Relaxed structures from a DFT study of a regular Al-O bond near the interface of amorphous Al2O3 on amorphous InGaZn4O7

They can include metastable forms and reference structures, such as a clean host or a free molecule. Learned potentials proposed many of the starting structures, and made any amorphous part.

A reaction's end (Al52Ga11H2In11O156Zn44), relaxed in r2SCAN:
276
Lattice="11 0 0 0 11 0 0 0 25.5228" pbc="T T T"
O 2.158 0.324 0.001
Al 3.603 1.351 0.066
Zn 3.553 4.392 0.066
Zn 0.534 1.323 0.229
O 5.509 3.898 0.187
O 8.547 7.751 0.178
Al 10.662 4.575 0.369
Zn 2.227 6.974 0.409
Zn 5.073 8.635 0.395
Ga 6.629 0.498 0.522
Zn 10.499 7.903 0.469
O 6.987 9.727 0.59
In 7.546 5.81 0.679
O 3.195 8.846 0.808
Zn 8.607 2.294 1.44
O 5.996 7.196 1.436
O 2.979 5.597 1.456
O 3.946 1.872 1.719
O 10.409 1.55 1.854
O 6.862 1.361 2.128
O 7.753 3.972 2.079
O 0.866 7.6 2.101
In 7.738 8.447 2.13
O 10.837 4.468 2.159
In 5.691 3.192 2.291
Zn 4.453 6.512 2.397
Zn 1.341 5.693 2.598
O 8.674 6.589 2.562
Zn 2.359 8.898 2.656
Zn 10.73 10.885 2.815
O 9.539 9.358 2.953
O 1.674 10.679 3.039
Ga 3.046 0.949 3.07
Zn 0.331 2.768 3.18
O 4.868 4.875 3.338
In 8.945 4.814 3.645
Zn 10.485 7.687 3.55
O 3.795 7.905 3.631
O 6.95 9.578 3.662
O 2.159 2.433 3.814
O 4.407 10.973 3.819
Zn 6.315 0.611 3.853
O 5.476 2.503 4.396
O 1.951 5.46 4.453
Zn 5.258 8.956 4.454
Ga 8.65 10.016 4.604
O 10.203 3.358 4.72
In 3.425 3.841 4.689
O 10.289 0.159 4.799
Zn 5.739 5.759 4.844
O 0.93 8.371 4.853
O 9.959 6.295 5.033
Zn 2.608 7.292 5.084
O 7.566 5.016 5.278
Zn 1.014 10.316 5.27
O 7.675 0.44 5.353
O 6.364 7.389 5.577
Zn 4.331 0.556 5.689
In 0.383 4.819 5.757
O 8.938 8.634 5.786
Zn 9.455 1.583 5.906
Ga 8.139 6.862 5.915
O 4.658 4.664 6.105
O 2.477 0.263 6.161
In 6.468 3.244 6.176
O 5.063 9.768 6.215
O 1.868 3.588 6.649
In 10.761 7.95 6.617
O 3.294 7.726 6.825
Zn 6.663 10.797 6.912
O 5.434 1.465 7.039
Zn 1.563 1.66 7.018
O 8.231 2.479 7.13
Zn 5.399 8.162 7.26
O 0.604 6.167 7.42
O 0.805 9.534 7.41
Zn 2.895 9.612 7.365
O 10.746 1.498 7.577
O 8.771 6.898 7.729
Zn 4.708 5.123 7.986
O 6.275 4.041 8.206
Zn 2.382 6.795 8.21
O 6.788 9.591 8.412
Zn 9.746 2.877 8.528
Ga 2.017 3.841 8.513
O 5.616 6.759 8.548
Zn 4.275 1.199 8.573
Zn 0.095 10.857 8.622
Zn 7.036 2.35 8.766
Zn 7.323 5.626 8.847
O 2.604 2.128 8.886
Zn 10.271 5.722 8.927
O 3.887 10.31 8.902
O 3.141 5.138 9.129
In 8.385 8.505 9.181
O 8.82 4.473 9.321
O 0.43 4.015 9.392
O 9.557 10.156 9.666
O 2.356 7.756 9.817
O 5.741 1.401 9.914
Zn 5.706 10.222 10.049
O 8.601 2.049 10.06
O 1.196 0.001 10.248
O 10.437 7.167 10.207
O 7.546 7.055 10.42
Zn 5.546 7.271 10.413
In 2.864 9.62 10.658
Ga 8.579 0.373 10.788
In 2.204 1.714 10.989
Ga 1.08 7.284 11.021
Ga 8.459 3.686 11.086
Zn 3.482 5.136 11.218
O 4.774 8.836 11.226
O 6.639 3.933 11.325
O 7.212 10.322 11.292
Ga 5.459 2.491 11.361
Zn 0.473 4.405 11.35
Zn 10.823 10.026 11.396
O 3.759 3.216 11.489
Zn 9.005 6.904 11.712
O 3.566 0.317 11.751
O 9.663 4.933 11.8
O 1.722 5.806 12.022
O 4.935 6.166 11.977
O 1.202 8.829 12.012
O 0.745 2.665 12.138
O 9.759 0.414 12.19
O 9.397 8.61 12.592
Zn 6.479 5.323 12.753
O 8.484 2.672 12.876
Zn 4.644 7.895 12.984
Zn 7.777 9.57 12.97
O 5.726 1.607 13.07
Ga 10.206 1.984 13.111
Al 4.216 0.525 13.354
O 8.055 6.153 13.595
Zn 10.985 8.543 13.637
Zn 9.729 5.229 13.749
O 2.963 7.619 13.949
Zn 4.312 3.323 13.992
Al 2.003 6.118 14.048
O 6.435 8.236 14.044
O 3.256 1.716 14.12
Ga 7.128 2.443 14.094
Zn 1.594 2.676 14.143
O 2.72 4.46 14.212
O 0.196 6.641 14.196
O 4.366 9.922 14.194
O 6.17 4.08 14.316
O 0.247 1.198 14.36
O 10.548 3.675 14.392
O 7.241 10.605 14.589
Al 7.649 7.242 14.93
O 1.062 9.507 14.877
Al 2.814 9.037 15.071
Al 5.877 9.614 15.109
Al 0.285 10.973 15.524
O 7.772 1.892 15.765
O 9.091 7.814 15.823
Al 8.073 0.184 15.999
Al 5.875 4.787 16.039
O 4.334 5.707 16.004
O 1.749 5.967 15.975
Al 0.132 6.73 16.029
O 9.662 10.441 16.019
O 2.919 10.659 16.005
O 4.566 3.269 16.146
Al 10.753 3.796 16.11
Al 2.944 4.455 16.128
O 1.488 3.252 16.246
O 6.844 6.383 16.225
H 3.843 10.914 16.293
H 2.211 0.008 16.631
O 5.28 0.255 16.597
O 10.056 5.42 16.565
O 3.149 8.225 16.645
O 6.282 8.921 16.682
O 0.869 0.575 17.035
O 7.371 4.16 16.962
Al 9.728 8.957 16.99
O 0.305 8.151 17.144
Al 4.824 1.884 17.176
O 9.853 2.869 17.245
Al 3.501 6.504 17.414
Al 7.952 2.555 17.524
Al 8.498 5.4 17.517
Al 1.565 2.054 17.556
O 7.674 0.018 17.741
Al 6.388 7.473 17.789
O 3.046 4.722 17.926
Al 1.907 8.577 17.899
O 3.238 1.568 17.969
Al 6.019 10.267 17.972
O 6.16 2.385 18.251
O 5.022 6.534 18.439
O 7.761 6.633 18.57
O 2.423 7.144 18.702
O 9.441 9.437 18.68
O 2.196 10.04 18.827
O 1.055 2.97 18.951
O 8.764 1.904 19.09
Al 10.164 3.092 19.114
O 9.129 4.585 19.078
O 5.921 8.835 19.067
Al 8.894 0.142 19.245
O 5.053 0.158 19.345
Al 3.296 0.361 19.278
Al 2.5 4.215 19.498
Al 5.735 3.123 19.773
O 3.926 3.118 20.119
O 6.447 4.715 20.092
O 1.116 5.291 20.114
Al 5.175 5.947 20.096
O 0.709 8.415 20.149
Al 9.978 8.508 20.07
Al 8.168 5.635 20.156
O 10.651 0.254 20.271
Al 2.001 6.953 20.388
Al 1.153 10.145 20.439
O 9.326 6.993 20.476
Al 5.006 8.658 20.582
O 7.723 10.811 20.572
O 3.559 5.578 20.669
O 2.412 0.421 20.808
Al 6.075 0.358 20.881
O 10.492 3.032 20.959
O 3.28 8.348 21.011
O 5.879 2.079 21.186
O 5.831 7.18 21.201
Al 0.556 4.339 21.453
Al 10.713 1.428 21.682
O 9.498 9.186 21.654
O 5.269 9.996 21.675
Al 4.208 2.643 21.872
O 8.366 5.548 22.038
O 2.183 3.743 22.073
O 1.818 6.642 22.179
Al 9.015 7.296 22.203
Al 8.38 10.479 22.242
O 0.926 10.064 22.378
O 9.205 1.125 22.534
Al 3.273 5.336 22.542
Al 2.319 0.317 22.607
O 3.928 1.148 22.787
O 4.696 4.087 22.839
Al 2.958 8.073 22.786
O 6.815 0.318 23.018
O 1.034 1.615 22.953
O 10.778 4.797 22.994
O 7.616 7.943 23.015
Al 5.958 7.224 23.098
O 4.196 6.829 23.186
O 10.422 7.49 23.292
O 7.535 3.378 23.411
Al 8.939 4.578 23.358
Al 10.598 9.308 23.4
Al 5.047 10.567 23.407
O 3.234 9.847 23.515
Al 7.877 1.658 23.568
Al 0.802 6.352 23.692
Al 1.623 3.261 23.805
O 8.948 9.947 23.91
Al 6.026 4.219 24.017
O 2.26 5.087 24.115
O 5.734 8.868 24.107
O 6.526 5.882 24.217
O 1.922 7.864 24.263
Al 7.684 8.887 24.569
O 3.01 2.738 24.777
Al 2.103 9.57 25.044
O 5.03 0.415 25.101
O 0.381 3.154 25.139
O 9.056 4.727 25.142
O 0.278 9.54 25.112
O 8.005 1.473 25.292
O 0.32 6.143 25.454

A reaction's end (Al52Ga11H2In11O156Zn44), relaxed in r2SCAN:
276
Lattice="11 0 0 0 11 0 0 0 25.5228" pbc="T T T"
Al 3.637 1.344 0.042
Zn 3.551 4.359 0.042
Zn 0.58 1.319 0.21
O 5.493 3.824 0.186
O 8.605 7.755 0.217
Al 10.73 4.553 0.331
Zn 2.293 6.965 0.373
Zn 5.117 8.636 0.421
Ga 6.665 0.5 0.54
Zn 10.56 7.88 0.456
O 7.047 9.735 0.609
In 7.617 5.82 0.701
O 3.23 8.833 0.8
O 3.011 5.582 1.433
Zn 8.636 2.313 1.454
O 6.039 7.195 1.465
O 3.936 1.874 1.704
O 10.441 1.546 1.836
O 6.88 1.368 2.149
O 7.757 3.985 2.079
O 10.882 4.443 2.121
O 0.883 7.587 2.097
In 7.765 8.449 2.152
In 5.691 3.184 2.285
Zn 4.476 6.502 2.386
Zn 1.364 5.684 2.567
O 8.719 6.59 2.593
Zn 2.364 8.889 2.631
Zn 10.719 10.887 2.81
Ga 3.044 0.939 3.048
O 9.547 9.353 2.989
O 1.67 10.666 3.039
Zn 0.341 2.769 3.17
O 4.868 4.864 3.337
Zn 10.489 7.659 3.527
O 3.795 7.891 3.619
In 8.935 4.805 3.662
O 6.954 9.574 3.68
O 2.159 2.415 3.814
O 4.408 10.965 3.8
Zn 6.318 0.604 3.859
O 5.462 2.491 4.399
O 1.942 5.451 4.44
Zn 5.247 8.955 4.442
Ga 8.652 10.008 4.633
O 10.196 3.361 4.704
In 3.417 3.833 4.673
O 10.278 0.165 4.804
Zn 5.722 5.754 4.847
O 0.923 8.363 4.838
O 9.943 6.299 5.056
Zn 2.602 7.282 5.066
Zn 1.018 10.313 5.224
O 7.547 5.007 5.282
O 7.662 0.429 5.377
O 6.349 7.386 5.573
Zn 4.307 0.561 5.668
In 0.372 4.821 5.75
O 8.915 8.638 5.843
Zn 9.424 1.577 5.919
Ga 8.12 6.851 5.923
O 2.455 0.265 6.146
O 4.634 4.657 6.101
In 6.439 3.238 6.183
O 5.012 9.759 6.206
In 10.764 7.946 6.596
O 1.829 3.585 6.652
O 3.256 7.712 6.82
Zn 6.616 10.785 6.91
O 5.398 1.456 7.041
Zn 1.522 1.652 6.999
O 8.197 2.481 7.143
Zn 5.354 8.143 7.243
Zn 2.877 9.611 7.344
O 0.567 6.162 7.428
O 0.796 9.523 7.406
O 10.706 1.499 7.576
O 8.702 6.844 7.742
Zn 4.652 5.1 7.985
O 6.226 4.027 8.214
Zn 2.349 6.786 8.213
O 6.714 9.572 8.403
Zn 9.7 2.869 8.547
Ga 1.955 3.83 8.518
O 5.55 6.744 8.537
Zn 4.226 1.196 8.568
Zn 0.04 10.842 8.585
Zn 6.988 2.34 8.777
Zn 7.266 5.609 8.848
O 2.539 2.106 8.858
Zn 10.213 5.715 8.92
O 3.834 10.305 8.909
O 3.089 5.118 9.129
In 8.309 8.47 9.137
O 8.766 4.458 9.349
O 0.371 4.008 9.405
O 9.477 10.129 9.608
O 2.321 7.709 9.842
O 5.677 1.403 9.92
Zn 5.629 10.201 10.041
O 8.548 2.031 10.079
O 10.387 7.149 10.214
O 1.123 10.964 10.221
O 7.469 7.046 10.404
Zn 5.465 7.257 10.396
Ga 8.495 0.327 10.744
In 2.795 9.598 10.651
In 2.114 1.691 10.945
Ga 1.029 7.245 11.034
Ga 8.388 3.686 11.101
Zn 3.408 5.108 11.23
O 4.7 8.819 11.236
Zn 10.731 9.925 11.3
O 7.116 10.324 11.288
Ga 5.368 2.496 11.359
O 3.656 3.185 11.441
O 6.572 3.912 11.352
Zn 0.349 4.401 11.377
Zn 8.917 6.909 11.702
O 3.465 0.311 11.758
O 9.553 4.958 11.845
O 1.641 5.763 12.047
O 4.879 6.131 11.958
O 1.134 8.802 11.999
O 9.694 0.322 12.136
O 0.635 2.626 12.085
O 9.273 8.629 12.541
Zn 6.415 5.303 12.777
O 8.46 2.684 12.903
Ga 10.125 1.874 12.982
Zn 4.656 7.838 12.979
Zn 7.641 9.567 12.989
O 5.599 1.66 13.111
Al 4.075 0.594 13.36
O 7.928 6.234 13.629
Zn 10.826 8.62 13.625
Zn 9.594 5.305 13.809
O 2.913 7.586 13.869
Al 1.929 6.09 14.029
Ga 7.092 2.427 14.115
Zn 1.471 2.793 14.111
Zn 4.277 3.264 14.09
O 6.235 8.336 14.089
O 3.073 1.722 14.157
O 2.759 4.491 14.226
O 0.169 6.782 14.218
O 6.155 4.076 14.35
O 4.145 10.058 14.29
O 10.761 3.998 14.401
O 10.988 1.442 14.468
O 1.024 9.801 14.581
O 7.156 10.631 14.568
Al 2.632 9.114 14.677
Al 7.449 7.323 14.973
Al 5.716 9.793 15.244
Al 0.215 0.097 15.488
O 7.778 1.889 15.764
O 8.879 7.903 15.824
Al 7.996 0.166 16.002
O 1.745 5.965 15.968
Al 0.151 6.714 16.017
O 9.618 10.46 15.964
Al 10.826 3.833 16.122
Al 5.885 4.778 16.076
O 4.555 3.249 16.164
Al 2.914 4.447 16.151
O 4.3 5.7 16.156
O 6.71 6.398 16.244
O 1.531 3.244 16.305
O 2.741 8.864 16.408
O 5.402 0.231 16.489
O 10.092 5.46 16.612
O 6.206 8.875 16.708
O 0.88 0.592 16.938
O 7.424 4.19 16.947
H 3.485 9.33 16.917
O 0.184 8.167 17.035
Al 9.605 8.995 16.96
Al 4.857 1.791 17.131
O 9.857 2.943 17.227
Al 7.986 2.566 17.486
Al 1.669 1.945 17.556
Al 8.608 5.322 17.589
Al 3.61 6.25 17.686
O 7.688 10.917 17.748
Al 6.488 7.464 17.83
Al 1.647 8.701 17.871
O 3.323 1.424 17.958
O 3.046 4.624 18.032
Al 5.972 10.196 18.046
O 6.205 2.395 18.172
O 4.142 9.627 18.168
O 2.506 7.314 18.549
O 5.089 6.591 18.587
O 7.839 6.568 18.567
H 3.981 8.755 18.552
O 9.508 9.427 18.697
O 1.824 10.145 18.798
O 8.808 1.866 19.026
O 1.113 2.866 18.974
Al 3.394 0.055 19.149
Al 10.218 3.034 19.097
O 9.195 4.54 19.137
Al 8.899 0.111 19.227
O 6.278 8.79 19.204
O 5.233 0.285 19.421
Al 2.518 4.072 19.619
Al 5.808 3.041 19.739
O 1.163 5.323 20.037
O 6.51 4.652 20.081
O 0.751 8.358 20.141
Al 10.01 8.467 20.078
O 4.024 3.081 20.171
Al 8.209 5.596 20.186
Al 5.263 5.881 20.205
O 10.657 0.281 20.34
Al 2.08 6.968 20.32
Al 1.124 10.169 20.448
O 9.37 6.952 20.503
O 3.602 5.566 20.645
Al 5.244 8.598 20.638
O 7.831 10.845 20.63
O 2.587 0.225 20.772
Al 6.177 0.359 20.921
O 3.453 8.287 20.941
O 10.508 3.064 20.953
O 6.053 2.102 21.225
O 5.966 7.088 21.287
Al 0.522 4.433 21.4
Al 10.754 1.474 21.689
O 9.544 9.156 21.666
O 5.409 9.953 21.712
Al 4.411 2.586 21.876
O 2.143 3.814 21.976
O 8.372 5.535 22.062
O 1.875 6.663 22.131
Al 9.054 7.282 22.227
Al 8.485 10.506 22.267
O 0.992 10.024 22.383
Al 2.429 0.271 22.537
Al 3.297 5.323 22.51
O 9.288 1.159 22.609
Al 3.033 8.064 22.734
O 4.042 1.114 22.77
O 4.734 4.074 22.837
O 1.151 1.598 22.865
O 10.788 4.84 22.97
O 6.892 0.312 23.067
O 7.68 7.898 23.092
O 4.246 6.805 23.179
Al 6.017 7.19 23.169
O 10.471 7.479 23.305
Al 8.968 4.575 23.371
Al 10.666 9.286 23.404
Al 5.129 10.54 23.421
O 7.565 3.378 23.454
O 3.313 9.824 23.491
Al 7.929 1.666 23.605
Al 1.67 3.235 23.716
Al 0.86 6.354 23.666
O 9.024 9.937 23.925
Al 6.047 4.196 24.05
O 2.294 5.062 24.068
O 5.791 8.846 24.145
O 1.991 7.851 24.228
O 6.547 5.852 24.294
Al 7.753 8.893 24.596
O 3.04 2.711 24.718
Al 2.16 9.557 25.012
O 5.069 0.393 25.119
O 0.415 3.128 25.06
O 0.342 9.512 25.115
O 9.109 4.727 25.151
O 8.047 1.474 25.328
O 0.394 6.125 25.437
O 2.199 0.308 25.51

A reaction's end (Al52Ga11H2In11O156Zn44), relaxed in r2SCAN:
276
Lattice="11 0 0 0 11 0 0 0 25.5228" pbc="T T T"
Zn 3.561 4.401 0.049
Al 3.611 1.354 0.054
Zn 0.543 1.332 0.2
O 5.515 3.906 0.174
O 8.548 7.754 0.166
Al 10.669 4.583 0.353
Zn 2.234 6.972 0.389
Zn 10.503 7.909 0.442
Zn 5.079 8.635 0.376
Ga 6.632 0.5 0.515
O 6.99 9.729 0.579
In 7.547 5.814 0.664
O 3.201 8.848 0.796
Zn 8.611 2.298 1.426
O 2.983 5.602 1.447
O 6 7.198 1.427
O 3.953 1.868 1.711
O 10.418 1.552 1.834
O 6.868 1.36 2.124
O 7.758 3.978 2.067
O 10.844 4.471 2.145
O 0.87 7.602 2.097
In 7.742 8.45 2.117
In 5.7 3.194 2.277
Zn 4.456 6.517 2.388
Zn 1.347 5.697 2.59
O 8.684 6.596 2.561
Zn 2.364 8.895 2.638
Zn 10.721 10.89 2.796
O 9.54 9.359 2.949
O 1.672 10.674 3.046
Ga 3.05 0.948 3.061
Zn 0.332 2.771 3.165
O 4.867 4.875 3.327
Zn 10.481 7.679 3.535
In 8.946 4.814 3.638
O 3.796 7.905 3.628
O 6.952 9.579 3.652
O 2.158 2.427 3.809
O 4.402 10.977 3.829
Zn 6.309 0.619 3.857
O 5.492 2.513 4.381
O 1.954 5.453 4.45
Zn 5.274 8.938 4.449
Ga 8.648 10.011 4.6
O 10.202 3.354 4.708
In 3.433 3.833 4.673
O 10.286 0.158 4.79
Zn 5.74 5.745 4.836
O 0.924 8.367 4.855
O 9.962 6.291 5.035
Zn 2.606 7.29 5.078
Zn 1.021 10.313 5.211
O 7.567 5.009 5.273
O 7.675 0.436 5.355
O 6.353 7.375 5.576
Zn 4.305 0.507 5.708
In 0.384 4.807 5.75
O 8.927 8.628 5.787
Zn 9.447 1.573 5.908
Ga 8.13 6.854 5.913
O 4.653 4.654 6.102
O 2.448 0.228 6.179
In 6.462 3.233 6.177
O 5.09 9.751 6.209
In 10.754 7.932 6.608
O 1.853 3.567 6.657
O 3.27 7.721 6.83
Zn 6.665 10.792 6.917
O 5.414 1.454 7.027
Zn 1.544 1.64 7.025
O 8.225 2.474 7.135
Zn 5.361 8.151 7.258
O 0.597 6.145 7.425
Zn 2.82 9.587 7.401
O 0.77 9.493 7.465
O 10.729 1.479 7.59
O 8.762 6.883 7.728
Zn 4.705 5.122 7.98
O 6.275 4.043 8.207
Zn 2.37 6.774 8.219
O 6.79 9.616 8.443
Zn 9.74 2.864 8.543
Ga 2.007 3.83 8.516
Zn 4.265 1.173 8.567
O 5.597 6.763 8.552
Zn 0.05 10.838 8.642
Zn 7.043 2.351 8.772
O 2.601 2.119 8.896
Zn 7.318 5.616 8.863
Zn 10.27 5.704 8.933
O 3.87 10.286 8.896
O 3.145 5.113 9.137
In 8.38 8.489 9.162
O 8.82 4.459 9.342
O 0.431 3.992 9.418
O 9.52 10.142 9.709
O 2.367 7.713 9.84
O 5.716 1.438 9.905
O 8.6 2.033 10.075
Zn 5.702 10.223 10.062
O 10.437 7.135 10.224
O 1.177 10.98 10.254
O 7.529 7.052 10.409
Zn 5.526 7.275 10.42
In 2.845 9.595 10.656
Ga 8.564 0.371 10.841
In 2.16 1.706 10.97
Ga 1.077 7.261 11.045
Ga 8.468 3.659 11.114
Zn 3.475 5.146 11.227
O 4.766 8.844 11.244
Ga 5.438 2.538 11.336
O 6.65 3.941 11.348
Zn 0.45 4.395 11.375
Zn 10.804 9.981 11.411
O 7.133 10.43 11.377
O 3.732 3.219 11.583
O 3.584 0.337 11.676
Zn 8.979 6.881 11.71
O 9.645 4.919 11.839
O 1.723 5.78 12.039
O 4.936 6.167 11.99
O 1.192 8.808 12.023
O 9.772 0.377 12.221
O 0.726 2.645 12.161
O 9.329 8.607 12.555
Zn 6.482 5.336 12.777
O 8.494 2.613 12.88
Zn 4.688 7.907 13.027
Zn 7.718 9.576 13.007
O 5.656 1.692 13.091
Al 4.296 0.469 13.239
Ga 10.213 1.897 13.192
O 8.039 6.188 13.614
Zn 10.855 8.507 13.656
Zn 9.707 5.227 13.792
O 2.988 7.617 13.947
Zn 4.319 3.311 13.996
O 3.19 1.567 14.095
Ga 7.143 2.443 14.105
Zn 1.507 2.79 14.112
Al 2.024 6.122 14.065
O 6.412 8.322 14.089
O 2.7 4.415 14.226
O 0.208 6.584 14.206
O 4.34 9.959 14.187
O 6.193 4.08 14.341
O 0.348 1.171 14.414
O 10.514 3.645 14.426
O 7.213 10.69 14.587
H 2.895 0.967 14.887
Al 7.632 7.304 14.947
O 0.974 9.367 14.864
Al 2.759 9.083 15.017
Al 5.826 9.755 15.22
O 2.494 10.88 15.745
Al 0.509 10.957 15.656
O 7.814 1.921 15.755
O 9.124 7.798 15.806
O 9.719 10.418 15.921
Al 8.169 0.207 15.956
Al 5.926 4.827 16.034
O 4.338 5.642 15.996
O 1.811 6.005 16
Al 0.157 6.743 16.038
O 4.473 3.152 16.066
Al 10.744 3.773 16.146
Al 2.955 4.391 16.162
O 6.802 6.42 16.197
O 1.474 3.215 16.281
H 2.921 0.052 16.591
O 5.271 0.16 16.555
O 10.104 5.42 16.589
O 3.167 8.363 16.614
O 6.42 8.941 16.69
O 7.372 4.182 16.992
Al 9.752 8.986 16.95
Al 4.794 1.788 17.119
O 0.309 8.149 17.168
O 0.527 0.641 17.269
O 9.79 2.935 17.291
Al 3.483 6.506 17.364
Al 7.927 2.533 17.529
Al 1.492 1.994 17.614
Al 8.568 5.357 17.569
O 7.72 0.1 17.706
Al 6.414 7.478 17.772
O 3.2 1.487 17.917
O 3.069 4.712 17.935
Al 1.911 8.607 17.878
Al 6.082 10.275 17.963
O 6.11 2.376 18.186
O 5.015 6.565 18.399
O 7.77 6.613 18.549
O 2.434 7.165 18.661
O 9.438 9.454 18.654
O 2.208 10.048 18.817
O 1.055 2.995 18.98
O 8.73 1.94 19.135
Al 10.146 3.1 19.145
O 9.157 4.612 19.139
O 5.949 8.844 19.057
Al 8.941 0.174 19.222
O 5.081 0.171 19.32
Al 3.318 0.345 19.279
Al 2.489 4.215 19.499
Al 5.715 3.116 19.721
Al 5.165 5.951 20.05
Al 9.976 8.525 20.044
O 3.912 3.093 20.101
O 6.428 4.71 20.053
O 1.112 5.321 20.098
O 0.71 8.428 20.135
Al 8.146 5.658 20.164
O 10.656 0.275 20.279
Al 2.003 6.97 20.355
Al 1.152 10.161 20.42
O 9.303 7.022 20.466
O 7.75 10.815 20.548
O 3.559 5.574 20.643
Al 5.024 8.658 20.561
O 2.426 0.422 20.799
Al 6.104 0.361 20.862
O 10.49 3.046 20.983
O 3.295 8.349 20.987
O 5.894 2.085 21.147
O 5.841 7.169 21.171
Al 0.548 4.371 21.439
O 9.518 9.2 21.646
Al 10.724 1.442 21.689
O 5.282 10.001 21.653
Al 4.242 2.635 21.848
O 8.358 5.566 22.034
O 2.168 3.769 22.056
O 1.825 6.657 22.159
Al 9.022 7.316 22.193
Al 8.396 10.492 22.223
O 0.939 10.072 22.368
O 9.219 1.132 22.539
Al 3.275 5.341 22.517
Al 2.334 0.32 22.594
O 3.946 1.152 22.773
O 4.699 4.085 22.82
Al 2.964 8.079 22.762
O 6.822 0.331 22.992
O 1.055 1.62 22.951
O 10.775 4.831 22.982
O 7.617 7.955 22.997
Al 5.964 7.225 23.073
O 4.204 6.834 23.16
Al 8.942 4.592 23.344
O 10.426 7.504 23.287
O 7.54 3.386 23.4
Al 10.603 9.321 23.382
Al 5.058 10.574 23.386
O 3.246 9.853 23.499
Al 7.882 1.666 23.557
Al 0.808 6.365 23.674
Al 1.637 3.27 23.786
O 8.95 9.954 23.899
Al 6.028 4.225 24
O 2.271 5.097 24.101
O 5.74 8.875 24.091
O 6.526 5.889 24.203
O 1.933 7.871 24.247
Al 7.686 8.894 24.553
O 3.017 2.743 24.768
Al 2.111 9.574 25.027
O 5.038 0.421 25.086
O 0.387 3.164 25.117
O 9.06 4.735 25.131
O 0.285 9.548 25.099
O 8.002 1.479 25.282
O 0.329 6.152 25.441
O 2.167 0.326 25.52
